Relaxed surfaces of PdTi9O20 (I-4)

Miller indices refer to the conventional cell with roughly a = 8.5 Å, c = 9.5 Å. A slab's termination, or an adsorbate's site, needn't be the most stable one. Unless it was free, the lattice is the bulk crystal's, which may come from another functional.

A (211) slab (60 O, 3 Pd and 27 Ti atoms), relaxed in r2SCAN with the first 30 atoms held:
90
Lattice="7.6661 0 0 1.203 12.705 0 0 0 24.1697" pbc="T T F"
O 5.844 0.851 9.725
O 3.057 3.364 9.739
O 5.056 8.465 9.73
O 2.248 11.007 9.676
O 7.904 5.966 9.759
Ti 0.996 9.655 10.435
Ti 5.856 12.161 10.449
Ti 1.799 2.036 10.476
Ti 6.681 4.566 10.478
Ti 3.833 7.104 10.46
O 2.985 0.478 10.607
O 7.834 3.01 10.617
O 5.005 5.563 10.608
O 2.175 8.105 10.602
O 7 10.644 10.601
O 0.539 0.667 11.19
O 5.44 3.196 11.165
O 2.61 5.744 11.19
O 7.455 8.302 11.21
O 4.641 10.778 11.213
Ti 3.787 4.21 11.317
Ti 0.967 6.76 11.342
Pd 2.956 11.813 11.342
Ti 6.562 1.634 11.354
Ti 5.771 9.239 11.356
O 5.36 0.273 12.078
O 2.536 2.833 12.087
O 7.383 5.355 12.064
O 4.545 7.901 12.081
O 1.725 10.443 12.077
O 6.873 4.799 6.086
O 2.066 2.202 6.215
O 3.951 7.346 6.225
O 1.205 9.85 6.226
O 6.051 12.428 6.228
O 6.865 1.948 6.836
O 4.031 4.478 6.838
O 3.212 12.093 6.846
O 1.177 7.004 6.856
O 6.031 9.556 6.861
Ti 0.938 1.056 7.037
Ti 5.825 3.63 6.966
Ti 2.956 6.091 7.04
Ti 7.764 8.682 7.041
Ti 4.979 11.218 7.03
O 4.503 2.148 7.624
O 1.667 4.607 7.619
O 6.415 7.226 7.592
O 3.655 9.755 7.615
O 8.5 12.307 7.614
Ti 5.638 0.604 7.684
Ti 2.827 3.09 7.666
Pd 7.651 5.673 7.723
Ti 4.778 8.201 7.682
Ti 2.011 10.769 7.656
O 6.414 4.289 8.538
O 1.552 1.738 8.565
O 3.571 6.782 8.576
O 8.394 9.363 8.572
O 5.579 11.885 8.563
O 6.852 1.904 13.238
O 1.165 7.028 13.224
O 6.046 9.547 13.246
O 3.971 4.393 13.282
O 3.227 12.137 13.25
Ti 5.575 0.512 14.114
Ti 7.652 5.554 14.092
Ti 4.733 8.208 14.114
Ti 1.944 10.728 14.148
O 3.924 1.48 14.165
Ti 2.781 3.069 14.154
O 1.084 4.05 14.165
O 5.975 6.652 14.178
O 3.105 9.167 14.174
O 7.948 11.678 14.166
Ti 2.636 0.084 14.774
Ti 7.462 2.551 14.778
Pd 4.73 5.262 14.805
Ti 1.758 7.696 14.769
Ti 6.641 10.226 14.785
O 6.421 4.217 14.874
O 3.51 6.842 14.864
O 1.549 1.712 14.998
O 8.396 9.351 14.97
O 5.585 11.872 14.968
O 6.358 1.379 15.58
O 3.528 3.91 15.566
O 0.736 6.455 15.565
O 5.53 9.045 15.584
O 2.728 11.567 15.576

A (211) slab (60 O, 3 Pd and 27 Ti atoms), relaxed in r2SCAN with the first 30 atoms held:
90
Lattice="7.6661 0 0 1.203 12.705 0 0 0 24.1697" pbc="T T F"
O 6.358 1.379 6.09
O 3.528 3.91 6.103
O 0.736 6.455 6.105
O 5.53 9.045 6.086
O 2.728 11.567 6.094
O 1.549 1.712 6.671
O 8.396 9.351 6.699
O 5.585 11.872 6.701
O 6.421 4.217 6.796
O 3.51 6.842 6.806
Ti 2.636 0.084 6.895
Ti 7.462 2.551 6.892
Pd 4.73 5.262 6.865
Ti 1.758 7.696 6.9
Ti 6.641 10.226 6.885
O 3.924 1.48 7.505
Ti 2.781 3.069 7.515
O 1.084 4.05 7.504
O 5.975 6.652 7.491
O 3.105 9.167 7.496
Ti 1.944 10.728 7.522
O 7.948 11.678 7.503
Ti 5.575 0.512 7.556
Ti 7.652 5.554 7.578
Ti 4.733 8.208 7.555
O 6.852 1.904 8.432
O 3.971 4.393 8.388
O 1.165 7.028 8.445
O 6.046 9.547 8.423
O 3.227 12.137 8.419
O 4.541 7.893 9.549
O 1.699 10.426 9.535
O 5.349 0.266 9.558
O 2.55 2.834 9.565
O 7.38 5.348 9.557
Ti 6.502 1.573 10.412
Ti 3.714 4.13 10.439
Ti 0.922 6.719 10.404
Ti 5.729 9.179 10.413
Pd 2.915 11.776 10.367
O 0.504 0.635 10.481
O 5.402 3.158 10.483
O 2.573 5.694 10.465
O 7.407 8.243 10.473
O 4.596 10.733 10.456
O 2.952 0.449 11.045
O 7.806 2.99 11.018
O 4.991 5.536 11.007
O 2.155 8.079 11.027
O 6.975 10.616 11.023
Ti 1.791 2.04 11.077
Ti 6.666 4.562 11.052
Ti 3.835 7.087 11.081
Ti 1.013 9.672 11.094
Ti 5.844 12.145 11.095
O 7.854 5.897 11.93
O 5.773 0.781 11.964
O 3.018 3.312 11.956
O 4.991 8.387 11.955
O 2.151 10.932 12.001
O 1.485 1.657 13.042
O 6.316 4.183 13.047
O 3.489 6.696 13.029
O 8.319 9.279 13.032
O 5.502 11.796 13.039
Pd 7.533 5.539 13.934
Ti 5.512 0.465 14.027
Ti 2.711 2.953 14.046
O 1.549 4.479 14.033
Ti 4.651 8.059 14.016
O 3.532 9.623 14.044
Ti 1.875 10.622 14.043
O 4.383 2.013 14.064
O 6.301 7.093 14.052
O 8.379 12.173 14.057
Ti 0.825 0.927 14.528
Ti 2.838 5.964 14.525
Ti 7.649 8.551 14.515
Ti 4.858 11.086 14.529
Ti 5.723 3.515 14.601
O 5.924 9.437 14.727
O 3.109 11.979 14.746
O 6.767 1.833 14.757
O 3.927 4.369 14.762
O 1.069 6.884 14.753
O 1.924 2.057 15.437
O 3.823 7.197 15.418
O 1.068 9.698 15.419
O 5.915 12.272 15.42
O 6.75 4.663 15.545

A (211) slab with H2O added as an adsorbate (2 H, 61 O, 3 Pd and 27 Ti atoms), relaxed in r2SCAN with the first 30 atoms held:
93
Lattice="7.6661 0 0 1.203 12.705 0 0 0 24.1697" pbc="T T F"
O 6.358 1.379 6.09
O 3.528 3.91 6.103
O 0.736 6.455 6.105
O 5.53 9.045 6.086
O 2.728 11.567 6.094
O 1.549 1.712 6.671
O 8.396 9.351 6.699
O 5.585 11.872 6.701
O 6.421 4.217 6.796
O 3.51 6.842 6.806
Ti 2.636 0.084 6.895
Ti 7.462 2.551 6.892
Pd 4.73 5.262 6.865
Ti 1.758 7.696 6.9
Ti 6.641 10.226 6.885
O 3.924 1.48 7.505
Ti 2.781 3.069 7.515
O 1.084 4.05 7.504
O 5.975 6.652 7.491
O 3.105 9.167 7.496
Ti 1.944 10.728 7.522
O 7.948 11.678 7.503
Ti 5.575 0.512 7.556
Ti 7.652 5.554 7.578
Ti 4.733 8.208 7.555
O 6.852 1.904 8.432
O 3.971 4.393 8.388
O 1.165 7.028 8.445
O 6.046 9.547 8.423
O 3.227 12.137 8.419
O 7.379 5.348 9.55
O 1.705 10.423 9.535
O 5.353 0.27 9.557
O 2.544 2.839 9.551
O 4.532 7.889 9.576
Ti 6.508 1.578 10.411
Ti 3.721 4.145 10.421
Ti 0.929 6.737 10.401
Ti 5.71 9.159 10.409
Pd 2.921 11.774 10.365
O 0.512 0.638 10.468
O 5.412 3.167 10.462
O 2.567 5.693 10.491
O 7.41 8.258 10.462
O 4.6 10.731 10.463
O 2.958 0.448 11.032
O 7.812 2.995 11.026
Ti 6.668 4.561 11.039
O 4.983 5.535 11.022
O 6.978 10.624 11.017
Ti 1.799 2.034 11.059
O 2.151 8.078 11.056
Ti 1.003 9.686 11.098
Ti 5.855 12.142 11.093
Ti 3.824 7.081 11.164
O 3.055 3.284 11.931
O 7.814 5.936 11.911
O 5.786 0.79 11.96
O 5.001 8.39 11.978
O 2.159 10.943 12.002
O 1.515 1.654 13.028
O 6.328 4.197 13.049
O 8.311 9.324 13.031
O 5.518 11.817 13.039
O 3.499 6.706 13.109
O 1.591 4.512 13.868
Pd 7.555 5.568 13.893
Ti 5.535 0.492 14.021
O 4.433 2.058 14.046
Ti 2.738 3.016 13.974
Ti 4.634 8.053 14.032
Ti 1.89 10.65 14.043
O 6.304 7.107 14.092
O 3.541 9.647 14.057
O 8.409 12.217 14.058
Ti 0.868 0.964 14.53
Ti 7.644 8.59 14.512
Ti 4.878 11.106 14.531
Ti 5.759 3.53 14.606
Ti 2.826 5.972 14.704
O 1.072 6.929 14.706
O 5.932 9.465 14.733
O 6.796 1.862 14.773
O 3.963 4.378 14.792
O 3.129 12.012 14.76
O 1.938 2.162 15.413
O 1.077 9.726 15.417
O 5.933 12.306 15.415
O 6.869 4.664 15.548
O 3.84 7.242 15.486
H 0.95 5.041 16.439
O 1.916 5.131 16.569
H 2.214 4.223 16.714

A (211) slab with H2O added as an adsorbate (2 H, 61 O, 3 Pd and 27 Ti atoms), relaxed in r2SCAN with the first 30 atoms held:
93
Lattice="7.6661 0 0 1.203 12.705 0 0 0 24.1697" pbc="T T F"
O 6.873 4.799 6.086
O 2.066 2.202 6.215
O 3.951 7.346 6.225
O 1.205 9.85 6.226
O 6.051 12.428 6.228
O 6.865 1.948 6.836
O 4.031 4.478 6.838
O 3.212 12.093 6.846
O 1.177 7.004 6.856
O 6.031 9.556 6.861
Ti 0.938 1.056 7.037
Ti 5.825 3.63 6.966
Ti 2.956 6.091 7.04
Ti 7.764 8.682 7.041
Ti 4.979 11.218 7.03
O 4.503 2.148 7.624
O 1.667 4.607 7.619
O 6.415 7.226 7.592
O 3.655 9.755 7.615
O 8.5 12.307 7.614
Ti 5.638 0.604 7.684
Ti 2.827 3.09 7.666
Pd 7.651 5.673 7.723
Ti 4.778 8.201 7.682
Ti 2.011 10.769 7.656
O 6.414 4.289 8.538
O 1.552 1.738 8.565
O 3.571 6.782 8.576
O 8.394 9.363 8.572
O 5.579 11.885 8.563
O 2.218 11.014 9.638
O 5.831 0.877 9.712
O 3.095 3.364 9.687
O 7.924 5.985 9.697
O 5.063 8.453 9.679
Ti 3.897 7.135 10.538
Ti 1.054 9.745 10.516
Ti 5.92 12.249 10.508
O 3.008 0.517 10.577
Ti 1.827 2.09 10.55
O 7.853 3.058 10.618
Ti 6.728 4.615 10.558
O 5.047 5.583 10.603
O 2.226 8.153 10.593
O 7.028 10.686 10.591
O 2.633 5.757 11.127
O 0.563 0.701 11.166
Ti 3.755 4.188 11.189
Ti 0.98 6.808 11.17
O 7.477 8.323 11.17
Ti 5.767 9.264 11.201
O 4.644 10.789 11.159
O 5.477 3.258 11.28
Pd 2.977 11.836 11.261
Ti 6.571 1.632 11.378
O 5.395 0.306 12.098
O 2.591 2.903 12.075
O 7.434 5.443 12.057
O 4.623 7.939 12.092
O 1.753 10.496 12.096
O 3.861 4.549 13.242
O 1.281 7.045 13.155
O 6.111 9.63 13.17
O 3.311 12.212 13.171
O 6.903 1.937 13.274
H 6.024 3.743 13.513
Ti 7.796 5.692 14.031
Ti 5.728 0.669 14.149
Ti 4.845 8.349 14.129
O 3.206 9.278 14.119
O 4.027 1.623 14.16
Ti 2.843 3.183 14.195
O 1.085 4.111 14.172
O 6.069 6.733 14.207
Ti 2.048 10.843 14.151
O 8.056 11.778 14.15
O 6.25 4.168 14.364
Ti 2.785 0.161 14.681
Pd 4.731 5.417 14.705
Ti 1.856 7.812 14.678
Ti 6.744 10.348 14.664
O 3.606 7.012 14.94
O 8.494 9.441 14.892
O 5.667 11.95 14.893
O 1.676 1.763 15.006
Ti 7.656 2.616 15.105
O 0.815 6.586 15.497
O 5.654 9.173 15.545
O 2.86 11.678 15.537
O 3.57 4.07 15.561
O 6.438 1.367 15.656
O 7.679 3.538 16.665
H 7.017 3.415 17.353

A (211) slab with H2O added as an adsorbate (2 H, 61 O, 3 Pd and 27 Ti atoms), relaxed in r2SCAN with the first 30 atoms held:
93
Lattice="7.6661 0 0 1.203 12.705 0 0 0 24.1697" pbc="T T F"
O 6.358 1.379 6.09
O 3.528 3.91 6.103
O 0.736 6.455 6.105
O 5.53 9.045 6.086
O 2.728 11.567 6.094
O 1.549 1.712 6.671
O 8.396 9.351 6.699
O 5.585 11.872 6.701
O 6.421 4.217 6.796
O 3.51 6.842 6.806
Ti 2.636 0.084 6.895
Ti 7.462 2.551 6.892
Pd 4.73 5.262 6.865
Ti 1.758 7.696 6.9
Ti 6.641 10.226 6.885
O 3.924 1.48 7.505
Ti 2.781 3.069 7.515
O 1.084 4.05 7.504
O 5.975 6.652 7.491
O 3.105 9.167 7.496
Ti 1.944 10.728 7.522
O 7.948 11.678 7.503
Ti 5.575 0.512 7.556
Ti 7.652 5.554 7.578
Ti 4.733 8.208 7.555
O 6.852 1.904 8.432
O 3.971 4.393 8.388
O 1.165 7.028 8.445
O 6.046 9.547 8.423
O 3.227 12.137 8.419
O 4.548 7.889 9.546
O 1.7 10.43 9.526
O 5.357 0.265 9.552
O 2.55 2.83 9.55
O 7.372 5.346 9.594
Ti 6.521 1.592 10.401
Ti 3.72 4.149 10.421
Ti 0.855 6.642 10.383
Ti 5.738 9.166 10.414
O 4.609 10.736 10.442
Pd 2.926 11.774 10.361
O 0.513 0.631 10.466
O 5.393 3.146 10.522
O 2.559 5.693 10.463
O 7.405 8.236 10.481
O 2.964 0.442 11.037
O 7.805 2.978 11.026
O 4.966 5.535 11.017
O 2.156 8.086 10.999
O 6.986 10.603 11.03
Ti 1.794 2.039 11.054
Ti 3.795 7.102 11.063
Ti 1.038 9.64 11.062
Ti 5.862 12.129 11.067
Ti 6.613 4.528 11.234
O 3.004 3.322 11.939
O 5.812 0.757 11.959
O 7.856 5.921 11.964
O 4.976 8.406 11.955
O 2.174 10.916 11.997
O 1.519 1.649 13.018
O 3.459 6.76 13.022
O 8.365 9.272 13.048
O 5.523 11.804 13.031
O 6.315 4.212 13.103
Pd 7.515 5.545 13.93
Ti 5.529 0.564 13.957
O 4.395 2.016 14.006
Ti 2.745 3.014 13.979
O 1.536 4.502 13.997
O 6.288 7.124 14.047
Ti 4.644 8.072 13.99
Ti 1.843 10.581 13.997
O 3.58 9.739 14.073
O 8.524 12.196 14.065
Ti 0.799 1.048 14.517
Ti 2.818 5.996 14.512
Ti 7.691 8.507 14.53
Ti 5.028 11.055 14.541
O 6.814 1.874 14.684
O 3.897 4.431 14.693
O 5.979 9.447 14.746
O 1.075 6.907 14.783
Ti 5.658 3.518 15.047
O 3.186 12.017 15.087
O 1.969 2.114 15.413
O 3.822 7.24 15.398
O 1.076 9.704 15.423
O 6.012 12.314 15.401
O 6.821 4.774 15.576
H 3.163 12.021 16.053
O 5.125 2.916 16.657
H 4.403 2.321 16.879

A (211) slab with H2O added as an adsorbate (2 H, 61 O, 3 Pd and 27 Ti atoms), relaxed in r2SCAN with the first 30 atoms held:
93
Lattice="7.6661 0 0 1.203 12.705 0 0 0 24.1697" pbc="T T F"
O 6.358 1.379 6.09
O 3.528 3.91 6.103
O 0.736 6.455 6.105
O 5.53 9.045 6.086
O 2.728 11.567 6.094
O 1.549 1.712 6.671
O 8.396 9.351 6.699
O 5.585 11.872 6.701
O 6.421 4.217 6.796
O 3.51 6.842 6.806
Ti 2.636 0.084 6.895
Ti 7.462 2.551 6.892
Pd 4.73 5.262 6.865
Ti 1.758 7.696 6.9
Ti 6.641 10.226 6.885
O 3.924 1.48 7.505
Ti 2.781 3.069 7.515
O 1.084 4.05 7.504
O 5.975 6.652 7.491
O 3.105 9.167 7.496
Ti 1.944 10.728 7.522
O 7.948 11.678 7.503
Ti 5.575 0.512 7.556
Ti 7.652 5.554 7.578
Ti 4.733 8.208 7.555
O 6.852 1.904 8.432
O 3.971 4.393 8.388
O 1.165 7.028 8.445
O 6.046 9.547 8.423
O 3.227 12.137 8.419
O 7.375 5.352 9.548
O 4.542 7.894 9.54
O 5.352 0.264 9.56
O 2.555 2.836 9.565
O 1.69 10.422 9.559
Ti 6.506 1.571 10.414
Ti 3.721 4.137 10.436
O 2.587 5.706 10.438
Ti 0.925 6.739 10.396
Ti 5.733 9.193 10.403
O 4.599 10.744 10.445
Pd 2.911 11.775 10.366
O 0.507 0.638 10.483
O 5.406 3.16 10.48
O 7.399 8.239 10.493
O 2.953 0.454 11.044
O 7.81 2.988 11.014
Ti 6.674 4.558 11.038
O 4.999 5.539 11.01
O 2.148 8.08 11.043
O 6.969 10.615 11.043
Ti 1.798 2.043 11.078
Ti 3.833 7.085 11.064
Ti 5.84 12.154 11.098
Ti 1.006 9.676 11.157
O 7.901 5.861 11.909
O 4.961 8.422 11.936
O 5.781 0.788 11.967
O 3.02 3.327 11.955
O 2.153 10.95 12.009
O 1.501 1.674 13.047
O 3.505 6.7 13.009
O 5.504 11.822 13.043
O 6.345 4.192 13.051
O 8.324 9.297 13.102
Pd 7.571 5.564 13.893
O 6.336 7.124 13.889
Ti 4.704 8.082 13.949
Ti 5.532 0.478 14.034
Ti 2.734 2.968 14.046
O 3.537 9.639 14.041
O 4.423 2.054 14.062
O 1.58 4.495 14.063
Ti 1.872 10.607 14.052
O 8.388 12.198 14.073
Ti 0.846 0.939 14.534
Ti 2.886 5.989 14.519
Ti 4.849 11.112 14.528
Ti 5.751 3.542 14.608
O 1.123 6.897 14.711
Ti 7.651 8.549 14.667
O 5.921 9.453 14.735
O 6.79 1.867 14.779
O 3.96 4.384 14.772
O 3.118 11.997 14.751
O 1.958 2.065 15.438
O 3.924 7.2 15.397
O 5.921 12.294 15.421
O 6.747 4.778 15.545
O 1.099 9.733 15.476
H 6.945 6.614 16.453
O 6.942 7.582 16.58
H 6.016 7.794 16.754

A (211) slab with H2O added as an adsorbate (2 H, 61 O, 3 Pd and 27 Ti atoms), relaxed in r2SCAN with the first 30 atoms held:
93
Lattice="7.6661 0 0 1.203 12.705 0 0 0 24.1697" pbc="T T F"
O 6.873 4.799 6.086
O 2.066 2.202 6.215
O 3.951 7.346 6.225
O 1.205 9.85 6.226
O 6.051 12.428 6.228
O 6.865 1.948 6.836
O 4.031 4.478 6.838
O 3.212 12.093 6.846
O 1.177 7.004 6.856
O 6.031 9.556 6.861
Ti 0.938 1.056 7.037
Ti 5.825 3.63 6.966
Ti 2.956 6.091 7.04
Ti 7.764 8.682 7.041
Ti 4.979 11.218 7.03
O 4.503 2.148 7.624
O 1.667 4.607 7.619
O 6.415 7.226 7.592
O 3.655 9.755 7.615
O 8.5 12.307 7.614
Ti 5.638 0.604 7.684
Ti 2.827 3.09 7.666
Pd 7.651 5.673 7.723
Ti 4.778 8.201 7.682
Ti 2.011 10.769 7.656
O 6.414 4.289 8.538
O 1.552 1.738 8.565
O 3.571 6.782 8.576
O 8.394 9.363 8.572
O 5.579 11.885 8.563
O 5.842 0.855 9.669
O 3.085 3.38 9.683
O 7.923 5.973 9.714
O 5.056 8.465 9.678
O 2.233 11.016 9.657
Ti 1.841 2.096 10.545
Ti 3.884 7.143 10.536
Ti 1.076 9.745 10.517
Ti 5.885 12.19 10.519
O 3.015 0.523 10.609
O 7.859 3.053 10.592
Ti 6.726 4.633 10.576
O 5.053 5.6 10.615
O 2.216 8.146 10.592
O 7.031 10.677 10.589
O 0.569 0.706 11.166
Ti 6.56 1.635 11.199
O 5.46 3.229 11.158
Ti 3.774 4.192 11.192
O 2.64 5.765 11.162
Ti 0.978 6.788 11.208
O 7.469 8.312 11.156
Ti 5.791 9.229 11.21
O 4.662 10.805 11.198
Pd 2.979 11.846 11.312
O 5.429 0.318 12.06
O 2.59 2.932 12.064
O 7.437 5.413 12.084
O 4.604 7.957 12.085
O 1.753 10.486 12.108
O 6.915 1.972 13.16
O 1.232 7.094 13.157
O 6.121 9.605 13.17
O 4.003 4.485 13.254
O 3.286 12.206 13.254
O 3.983 1.576 14.039
Ti 5.64 0.619 14.064
Ti 2.869 3.177 14.146
O 1.162 4.14 14.148
Ti 7.75 5.666 14.11
Ti 4.833 8.323 14.125
O 8.052 11.794 14.147
O 6.047 6.729 14.172
O 3.204 9.273 14.163
Ti 2.057 10.86 14.167
Ti 7.523 2.641 14.677
Ti 1.855 7.801 14.663
Ti 6.752 10.32 14.667
Ti 2.738 0.209 14.844
O 6.497 4.306 14.84
Pd 4.807 5.344 14.766
O 3.594 6.936 14.825
O 8.482 9.443 14.895
O 5.682 11.962 14.884
O 1.604 1.812 14.952
O 6.371 1.51 15.536
O 0.838 6.575 15.531
O 5.649 9.161 15.544
O 3.628 3.955 15.578
O 2.822 11.673 15.599
H 4.527 0.987 16.724
O 3.557 1.026 16.767
H 3.371 1.974 16.82

A (211) slab with H2O added as an adsorbate (2 H, 61 O, 3 Pd and 27 Ti atoms), relaxed in r2SCAN with the first 30 atoms held:
93
Lattice="7.6661 0 0 1.203 12.705 0 0 0 24.1697" pbc="T T F"
O 6.873 4.799 6.086
O 2.066 2.202 6.215
O 3.951 7.346 6.225
O 1.205 9.85 6.226
O 6.051 12.428 6.228
O 6.865 1.948 6.836
O 4.031 4.478 6.838
O 3.212 12.093 6.846
O 1.177 7.004 6.856
O 6.031 9.556 6.861
Ti 0.938 1.056 7.037
Ti 5.825 3.63 6.966
Ti 2.956 6.091 7.04
Ti 7.764 8.682 7.041
Ti 4.979 11.218 7.03
O 4.503 2.148 7.624
O 1.667 4.607 7.619
O 6.415 7.226 7.592
O 3.655 9.755 7.615
O 8.5 12.307 7.614
Ti 5.638 0.604 7.684
Ti 2.827 3.09 7.666
Pd 7.651 5.673 7.723
Ti 4.778 8.201 7.682
Ti 2.011 10.769 7.656
O 6.414 4.289 8.538
O 1.552 1.738 8.565
O 3.571 6.782 8.576
O 8.394 9.363 8.572
O 5.579 11.885 8.563
O 2.215 11.004 9.639
O 5.832 0.859 9.68
O 3.085 3.387 9.719
O 7.932 5.979 9.705
O 5.068 8.456 9.666
Ti 3.893 7.11 10.522
Ti 1.06 9.724 10.514
Ti 5.886 12.211 10.529
O 3.005 0.518 10.576
Ti 1.86 2.123 10.553
O 7.863 3.052 10.602
Ti 6.724 4.616 10.562
O 5.066 5.606 10.637
O 2.212 8.137 10.576
O 7.028 10.683 10.59
O 0.556 0.699 11.145
Ti 6.561 1.621 11.223
O 5.468 3.233 11.175
O 2.653 5.76 11.185
Ti 0.987 6.789 11.194
O 7.467 8.312 11.17
Ti 5.779 9.249 11.181
O 4.646 10.802 11.157
Ti 3.774 4.175 11.291
Pd 2.962 11.843 11.256
O 5.404 0.334 12.085
O 2.609 2.896 12.1
O 7.477 5.393 12.066
O 4.578 7.988 12.061
O 1.749 10.492 12.097
O 6.929 1.966 13.18
O 1.255 7.092 13.157
O 6.086 9.636 13.161
O 3.293 12.225 13.164
O 4.073 4.513 13.315
Ti 7.735 5.656 14.038
O 6.031 6.723 14.02
Ti 4.817 8.286 14.042
O 3.183 9.257 14.143
Ti 5.692 0.635 14.15
O 4.044 1.612 14.194
O 1.207 4.174 14.174
Ti 2.032 10.821 14.155
O 8.032 11.771 14.162
Ti 2.951 3.248 14.26
Ti 2.725 0.202 14.671
Ti 7.589 2.654 14.675
Ti 1.829 7.788 14.683
Ti 6.702 10.314 14.676
O 6.537 4.325 14.849
O 1.65 1.81 14.934
Pd 4.846 5.388 14.889
O 3.592 6.957 14.869
O 8.47 9.44 14.901
O 5.657 11.957 14.898
O 0.736 6.608 15.535
O 5.659 9.07 15.532
O 2.843 11.687 15.531
O 6.497 1.501 15.559
O 3.641 4.029 15.691
H 6.59 6.191 16.568
H 5.451 7.211 16.571
O 5.618 6.25 16.662

A (211) slab with NH3 added as an adsorbate (3 H, 1 N, 60 O, 3 Pd and 27 Ti atoms), relaxed in r2SCAN with the first 30 atoms held:
94
Lattice="7.6661 0 0 1.203 12.705 0 0 0 24.1697" pbc="T T F"
O 6.358 1.379 6.09
O 3.528 3.91 6.103
O 0.736 6.455 6.105
O 5.53 9.045 6.086
O 2.728 11.567 6.094
O 1.549 1.712 6.671
O 8.396 9.351 6.699
O 5.585 11.872 6.701
O 6.421 4.217 6.796
O 3.51 6.842 6.806
Ti 2.636 0.084 6.895
Ti 7.462 2.551 6.892
Pd 4.73 5.262 6.865
Ti 1.758 7.696 6.9
Ti 6.641 10.226 6.885
O 3.924 1.48 7.505
Ti 2.781 3.069 7.515
O 1.084 4.05 7.504
O 5.975 6.652 7.491
O 3.105 9.167 7.496
Ti 1.944 10.728 7.522
O 7.948 11.678 7.503
Ti 5.575 0.512 7.556
Ti 7.652 5.554 7.578
Ti 4.733 8.208 7.555
O 6.852 1.904 8.432
O 3.971 4.393 8.388
O 1.165 7.028 8.445
O 6.046 9.547 8.423
O 3.227 12.137 8.419
O 4.546 7.892 9.548
O 1.703 10.429 9.533
O 5.351 0.268 9.553
O 2.552 2.835 9.557
O 7.376 5.345 9.577
Ti 6.507 1.583 10.405
Ti 3.72 4.141 10.431
Ti 0.907 6.7 10.401
Ti 5.737 9.175 10.414
O 4.6 10.734 10.45
Pd 2.919 11.777 10.365
O 0.509 0.637 10.473
O 5.401 3.157 10.497
O 2.573 5.698 10.461
O 7.409 8.241 10.473
O 2.958 0.449 11.04
O 7.805 2.989 11.023
O 4.985 5.536 11.018
O 2.156 8.081 11.018
O 6.981 10.614 11.014
Ti 1.792 2.04 11.064
Ti 6.657 4.558 11.11
Ti 3.826 7.097 11.079
Ti 1.021 9.664 11.09
Ti 5.848 12.139 11.081
O 3.008 3.325 11.946
O 7.859 5.907 11.944
O 5.788 0.773 11.955
O 4.996 8.393 11.955
O 2.162 10.929 11.998
O 1.502 1.659 13.025
O 3.482 6.726 13.024
O 8.33 9.286 13.03
O 5.522 11.792 13.03
O 6.318 4.189 13.092
Pd 7.531 5.549 13.94
Ti 5.539 0.495 13.981
O 4.404 2.034 14.005
Ti 2.732 2.977 14.007
O 1.546 4.488 14.031
Ti 4.66 8.071 14.019
O 3.553 9.642 14.048
Ti 1.891 10.633 14.034
O 8.401 12.181 14.043
O 6.305 7.111 14.056
Ti 0.856 0.933 14.512
Ti 2.825 5.987 14.511
Ti 7.661 8.564 14.515
Ti 4.885 11.106 14.529
O 6.8 1.828 14.738
Ti 5.712 3.508 14.724
O 3.913 4.392 14.748
O 5.937 9.456 14.744
O 1.076 6.906 14.765
O 3.127 11.988 14.752
O 1.967 2.063 15.422
O 3.831 7.2 15.419
O 1.079 9.717 15.419
O 5.921 12.332 15.409
O 6.786 4.709 15.567
H 4.752 1.838 16.735
N 5.13 2.782 16.783
H 4.43 3.378 17.209
H 5.94 2.769 17.392

A (211) slab with NH3 added as an adsorbate (3 H, 1 N, 60 O, 3 Pd and 27 Ti atoms), relaxed in r2SCAN with the first 30 atoms held:
94
Lattice="7.6661 0 0 1.203 12.705 0 0 0 24.1697" pbc="T T F"
O 6.873 4.799 6.086
O 2.066 2.202 6.215
O 3.951 7.346 6.225
O 1.205 9.85 6.226
O 6.051 12.428 6.228
O 6.865 1.948 6.836
O 4.031 4.478 6.838
O 3.212 12.093 6.846
O 1.177 7.004 6.856
O 6.031 9.556 6.861
Ti 0.938 1.056 7.037
Ti 5.825 3.63 6.966
Ti 2.956 6.091 7.04
Ti 7.764 8.682 7.041
Ti 4.979 11.218 7.03
O 4.503 2.148 7.624
O 1.667 4.607 7.619
O 6.415 7.226 7.592
O 3.655 9.755 7.615
O 8.5 12.307 7.614
Ti 5.638 0.604 7.684
Ti 2.827 3.09 7.666
Pd 7.651 5.673 7.723
Ti 4.778 8.201 7.682
Ti 2.011 10.769 7.656
O 6.414 4.289 8.538
O 1.552 1.738 8.565
O 3.571 6.782 8.576
O 8.394 9.363 8.572
O 5.579 11.885 8.563
O 5.842 0.854 9.671
O 3.083 3.383 9.687
O 7.927 5.972 9.712
O 5.058 8.464 9.676
O 2.231 11.017 9.651
Ti 3.889 7.141 10.536
Ti 1.078 9.746 10.512
Ti 5.886 12.195 10.523
O 3.014 0.523 10.605
Ti 1.845 2.098 10.551
O 7.864 3.057 10.598
Ti 6.73 4.634 10.577
O 5.057 5.604 10.619
O 2.22 8.148 10.589
O 7.033 10.683 10.591
O 7.471 8.312 11.149
O 0.568 0.708 11.17
Ti 6.558 1.637 11.198
O 5.463 3.232 11.15
Ti 3.773 4.191 11.196
O 2.643 5.766 11.166
Ti 0.981 6.794 11.202
Ti 5.792 9.234 11.201
O 4.661 10.805 11.191
Pd 2.977 11.846 11.306
O 5.421 0.331 12.069
O 2.604 2.926 12.073
O 7.443 5.419 12.086
O 4.608 7.963 12.084
O 1.754 10.486 12.105
O 6.911 1.989 13.153
O 1.241 7.109 13.151
O 6.132 9.609 13.159
O 3.293 12.209 13.238
O 4.022 4.484 13.257
Ti 5.67 0.627 14.083
O 4.006 1.597 14.107
Ti 7.764 5.687 14.106
Ti 4.847 8.336 14.118
O 8.069 11.809 14.147
Ti 2.889 3.2 14.179
O 1.184 4.167 14.158
O 6.065 6.754 14.171
O 3.218 9.288 14.159
Ti 2.076 10.871 14.161
Ti 6.765 10.333 14.649
Ti 7.538 2.669 14.657
Ti 1.866 7.82 14.654
Ti 2.754 0.228 14.827
O 6.511 4.329 14.835
Pd 4.822 5.367 14.759
O 3.608 6.955 14.824
O 1.606 1.825 14.922
O 8.496 9.456 14.892
O 5.695 11.961 14.861
O 6.418 1.525 15.537
O 0.852 6.599 15.53
O 5.662 9.183 15.539
O 3.645 4 15.593
O 2.834 11.681 15.596
H 4.377 1.289 16.807
N 3.452 0.869 16.881
H 2.837 1.554 17.303
H 3.513 0.068 17.499
